Relaxed structures: BiSAt

One point defect at a time was put into BiSAt: S vacancy; S-on-At antisite; Cu interstitial. The perfect cell has 24 atoms. Its lattice was held, and the atoms relaxed.

BiSAt (P21/m), relaxed in rVV10 (our DFT code):
{"group": "P2_1/m", "cell": {"a": 6.923, "b": 4.244, "c": 7.526, "beta": 95.88}, "sites": [["At", "2e", 0.3008, 0.25, 0.6223], ["Bi", "2e", 0.0177, 0.25, 0.2209], ["S", "2e", 0.2223, 0.75, 0.091]]}

BiSAt (P21/m), relaxed in r2SCAN+D3(BJ)-ATM (our DFT code):
{"group": "P2_1/m", "cell": {"a": 7.143, "b": 4.208, "c": 7.384, "beta": 96.08}, "sites": [["At", "2e", 0.2934, 0.25, 0.6233], ["Bi", "2e", 0.0086, 0.25, 0.2208], ["S", "2e", 0.2064, 0.75, 0.097]]}

BiSAt (P21/m), relaxed in LDA (CP2K):
{"group": "P2_1/m", "cell": {"a": 6.927, "b": 4.145, "c": 7.23, "beta": 96.88}, "sites": [["At", "2e", 0.3035, 0.25, 0.6269], ["Bi", "2e", 0.0117, 0.25, 0.2253], ["S", "2e", 0.2164, 0.75, 0.101]]}

A neutral S vacancy in BiSAt (P21/m), 24-atom cell, relaxed in r2SCAN+D3(BJ) (our DFT code):
23
Lattice="-6.6799 0 -7.0169 8.0819 0 -7.0877 0.701 -8.4042 -7.0523" pbc="T T T"
At 4.406 -7.366 -16.176
S 0.84 -5.253 -15.57
Bi -0.236 -7.335 -14.15
Bi -0.236 -3.17 -14.15
Bi 7.266 -7.305 -14.144
Bi 3.021 -5.253 -14.047
S 1.963 -7.362 -12.657
S 1.963 -3.143 -12.657
S -5.399 -7.348 -12.541
At -1.581 -1.011 -12.059
At -1.482 -5.253 -11.984
At 5.804 -5.253 -12.031
At 3.654 -7.33 -9.14
At 3.654 -3.176 -9.14
At -3.676 -3.14 -9.088
S 0.127 -1.093 -8.499
S 7.508 -1.008 -8.535
Bi 1.981 -5.253 -7.081
Bi -0.816 -3.201 -7.056
Bi -5.044 -1.064 -6.999
Bi 2.337 -1.037 -7.034
S 1.28 -3.157 -5.524
At -2.282 -1.09 -5.006

A neutral S vacancy in BiSAt (P21/m), 24-atom cell, relaxed in rVV10 (our DFT code):
23
Lattice="-6.8298 0 -6.8726 8.2217 0 -6.9024 0.6959 -8.4886 -6.8875" pbc="T T T"
S 2.64 -7.431 -19.077
At 4.488 -7.439 -15.834
S 0.852 -5.305 -15.309
Bi -0.277 -7.417 -13.883
Bi 7.376 -7.368 -13.855
Bi -0.277 -3.194 -13.883
Bi 3.04 -5.305 -13.681
S 1.928 -7.435 -12.275
S 1.928 -3.176 -12.275
At -1.591 -5.305 -11.689
At 5.867 -5.305 -11.706
At -1.658 -1.034 -11.734
At 3.712 -7.397 -8.964
At 3.712 -3.214 -8.964
At -3.734 -3.172 -8.932
S 0.152 -1.109 -8.397
Bi -0.846 -3.243 -6.952
Bi 2.028 -5.305 -6.858
Bi -5.162 -1.073 -6.796
Bi 2.363 -1.049 -6.811
S 1.249 -3.18 -5.302
At -2.354 -1.089 -4.847
S -0.544 -1.013 -1.509

A neutral S vacancy in BiSAt (P21/m), 24-atom cell, relaxed in LDA (CP2K):
23
Lattice="-6.4878 0 -6.7948 7.9714 0 -6.9795 0.7418 -8.2896 -6.8871" pbc="T T T"
At 4.45 -7.26 -15.868
S 0.91 -5.181 -15.262
Bi 7.198 -7.19 -13.874
Bi -0.154 -7.248 -13.836
Bi -0.154 -3.114 -13.836
Bi 3.098 -5.181 -13.72
S 2.047 -7.263 -12.312
S 2.047 -3.099 -12.312
S -5.145 -7.251 -12.142
At -1.431 -5.181 -11.703
At 5.787 -5.181 -11.722
At -1.436 -1.011 -11.687
At 3.629 -7.235 -9.009
At 3.629 -3.127 -9.009
At -3.521 -3.102 -8.888
S 7.39 -0.978 -8.441
S 0.16 -1.094 -8.348
Bi 2.052 -5.181 -6.91
Bi -0.773 -3.172 -6.894
Bi 2.372 -1.026 -6.852
Bi -4.858 -1.046 -6.76
S 1.343 -3.111 -5.347
At -2.178 -1.062 -4.8

A neutral S-on-At antisite in BiSAt (P21/m), 24-atom cell, relaxed in r2SCAN+D3(BJ) (our DFT code):
24
Lattice="-6.6799 0 -7.0169 8.0819 0 -7.0877 0.701 -8.4042 -7.0523" pbc="T T T"
At 4.435 -7.341 -16.177
S 0.865 -5.253 -15.607
Bi 7.227 -7.338 -14.19
Bi -0.354 -7.191 -14.091
Bi -0.354 -3.314 -14.091
Bi 3.015 -5.253 -14.027
S -1.518 -5.253 -12.65
S 1.897 -7.303 -12.625
S 1.897 -3.202 -12.625
S -5.372 -7.367 -12.55
At 5.738 -5.253 -11.976
At -1.577 -1.137 -11.986
At 3.633 -7.356 -9.139
At -3.647 -3.164 -9.089
At 3.633 -3.15 -9.139
S 0.203 -5.253 -8.475
S 0.159 -1.166 -8.517
Bi -0.855 -3.168 -7.102
Bi 2.268 -1.022 -6.972
Bi 2.485 -5.253 -6.9
Bi -5.113 -1.079 -6.937
S 1.308 -3.138 -5.533
At -2.278 -0.965 -4.934
S -0.542 -0.935 -1.464

A neutral S-on-At antisite in BiSAt (P21/m), 24-atom cell, relaxed in rVV10 (our DFT code):
24
Lattice="-6.8298 0 -6.8726 8.2217 0 -6.9024 0.6959 -8.4886 -6.8875" pbc="T T T"
S 2.673 -7.433 -19.112
At 4.488 -7.39 -15.852
S 0.863 -5.305 -15.293
Bi 7.347 -7.402 -13.929
Bi -0.409 -7.275 -13.772
Bi -0.409 -3.336 -13.772
Bi 3.028 -5.305 -13.633
S -1.641 -5.305 -12.293
S 1.861 -7.387 -12.216
S 1.861 -3.224 -12.216
At 5.844 -5.305 -11.656
At -1.659 -1.097 -11.655
At 3.711 -7.45 -8.975
At 3.711 -3.161 -8.975
At -3.734 -3.221 -8.95
S 0.238 -5.305 -8.414
S 0.174 -1.124 -8.4
Bi -0.875 -3.208 -7.027
Bi 2.288 -1.017 -6.757
Bi 2.527 -5.305 -6.692
Bi -5.237 -1.105 -6.743
S 1.281 -3.178 -5.337
At -2.355 -1.025 -4.768
S -0.522 -0.998 -1.513

A neutral S-on-At antisite in BiSAt (P21/m), 24-atom cell, relaxed in LDA (CP2K):
24
Lattice="-6.4878 0 -6.7948 7.9714 0 -6.9795 0.7418 -8.2896 -6.8871" pbc="T T T"
At 4.445 -7.235 -15.876
S 0.931 -5.181 -15.272
Bi 7.151 -7.231 -13.91
Bi -0.251 -7.118 -13.759
Bi -0.251 -3.244 -13.759
Bi 3.1 -5.181 -13.689
S 2.003 -7.216 -12.271
S -1.418 -5.181 -12.271
S 2.003 -3.146 -12.271
S -5.117 -7.258 -12.16
At 5.761 -5.181 -11.678
At -1.437 -1.108 -11.619
At 3.623 -7.263 -9.019
At 3.623 -3.099 -9.019
At -3.527 -3.127 -8.896
S 0.173 -1.118 -8.355
S 7.403 -0.954 -8.448
S 0.193 -5.181 -8.338
Bi -0.82 -3.131 -6.93
Bi 2.521 -5.181 -6.762
Bi 2.316 -1.008 -6.817
Bi -4.913 -1.064 -6.725
S 1.371 -3.103 -5.365
At -2.178 -0.965 -4.731

A neutral Cu interstitial in BiSAt (P21/m), 24-atom cell, relaxed in r2SCAN+D3(BJ) (our DFT code):
25
Lattice="-6.6799 0 -7.0169 8.0819 0 -7.0877 0.701 -8.4042 -7.0523" pbc="T T T"
S 2.594 -7.091 -19.408
Cu 1.831 -5.253 -18.076
At 4.541 -7.444 -16.15
S 1.012 -5.253 -15.934
Bi -0.155 -7.38 -14.337
Bi -0.155 -3.126 -14.337
Bi 3.103 -5.253 -14.195
Bi 7.202 -7.306 -14.115
S 1.981 -7.252 -12.728
S 1.981 -3.254 -12.728
At -1.461 -5.253 -12.128
At 5.585 -5.253 -12.005
At -1.441 -1.158 -12.031
At 3.653 -7.384 -9.086
At -3.541 -3.061 -9.062
At 3.653 -3.121 -9.086
S 0.171 -5.253 -8.462
S 0.252 -1.176 -8.44
Bi -0.88 -3.2 -7.028
Bi 2.373 -5.253 -6.906
Bi -5.015 -1.072 -6.784
Bi 2.366 -1.03 -6.819
S 1.192 -3.414 -5.304
At -2.142 -0.943 -4.978
S -0.449 -0.925 -1.388

A neutral Cu interstitial in BiSAt (P21/m), 24-atom cell, relaxed in rVV10 (our DFT code):
25
Lattice="-6.8298 0 -6.8726 8.2217 0 -6.9024 0.6959 -8.4886 -6.8875" pbc="T T T"
S 2.603 -7.184 -18.953
Cu 1.881 -5.305 -17.627
At 4.552 -7.484 -15.793
S 0.97 -5.305 -15.531
Bi -0.21 -7.471 -14.001
Bi -0.21 -3.14 -14.001
Bi 7.321 -7.381 -13.862
Bi 3.092 -5.305 -13.713
S 1.931 -7.363 -12.285
S 1.931 -3.248 -12.285
At -1.58 -5.305 -11.783
At 5.7 -5.305 -11.693
At -1.541 -1.115 -11.695
At 3.745 -7.491 -8.943
At -3.67 -3.127 -8.891
At 3.745 -3.12 -8.943
S 0.198 -5.305 -8.411
S 0.271 -1.155 -8.342
Bi -0.901 -3.229 -6.96
Bi 2.438 -5.305 -6.795
Bi -5.127 -1.089 -6.603
Bi 2.398 -1.033 -6.618
S 1.211 -3.426 -5.178
At -2.237 -1.007 -4.807
S -0.425 -0.967 -1.454

A neutral Cu interstitial in BiSAt (P21/m), 24-atom cell, relaxed in r2SCAN+D3(BJ)-ATM (our DFT code):
25
Lattice="-6.6724 0 -7.0607 8.0958 0 -7.1539 0.7117 -8.4154 -7.1073" pbc="T T T"
S 2.623 -7.098 -19.559
Cu 1.854 -5.26 -18.214
At 4.573 -7.46 -16.269
S 1.037 -5.26 -16.064
Bi -0.129 -7.391 -14.45
Bi -0.129 -3.128 -14.45
Bi 3.132 -5.26 -14.333
Bi 7.224 -7.313 -14.219
S 2.014 -7.255 -12.857
S 2.014 -3.264 -12.857
At -1.433 -5.26 -12.236
At 5.603 -5.26 -12.107
At -1.421 -1.171 -12.136
At 3.661 -7.389 -9.143
At -3.523 -3.06 -9.116
At 3.661 -3.13 -9.143
S 0.175 -5.26 -8.501
S 0.254 -1.189 -8.488
Bi -0.872 -3.206 -7.065
Bi 2.375 -5.26 -6.952
Bi 2.374 -1.032 -6.885
Bi -5.01 -1.072 -6.839
S 1.2 -3.422 -5.344
At -2.133 -0.933 -5.028
S -0.457 -0.915 -1.381

A neutral Cu interstitial in BiSAt (P21/m), 24-atom cell, relaxed in LDA (CP2K):
25
Lattice="-6.4878 0 -6.7948 7.9714 0 -6.9795 0.7418 -8.2896 -6.8871" pbc="T T T"
Cu 2.012 -5.181 -17.64
At 4.52 -7.331 -15.838
S 1.093 -5.181 -15.575
Bi -0.071 -7.276 -13.995
Bi -0.071 -3.086 -13.995
Bi 7.136 -7.212 -13.849
Bi 3.162 -5.181 -13.807
S 2.053 -7.174 -12.356
S 2.053 -3.188 -12.356
S -5.226 -6.984 -11.957
At -1.323 -5.181 -11.759
At 5.614 -5.181 -11.698
At -1.304 -1.137 -11.664
At 3.625 -7.299 -8.98
At 3.625 -3.063 -8.98
At -3.451 -3.031 -8.858
S 0.19 -5.181 -8.328
S 0.281 -1.153 -8.299
Bi -0.835 -3.15 -6.869
Bi 2.421 -5.181 -6.801
Bi 2.399 -1.026 -6.662
Bi -4.831 -1.047 -6.57
S 1.262 -3.378 -5.162
At -2.046 -0.935 -4.777
S -0.461 -0.92 -1.412
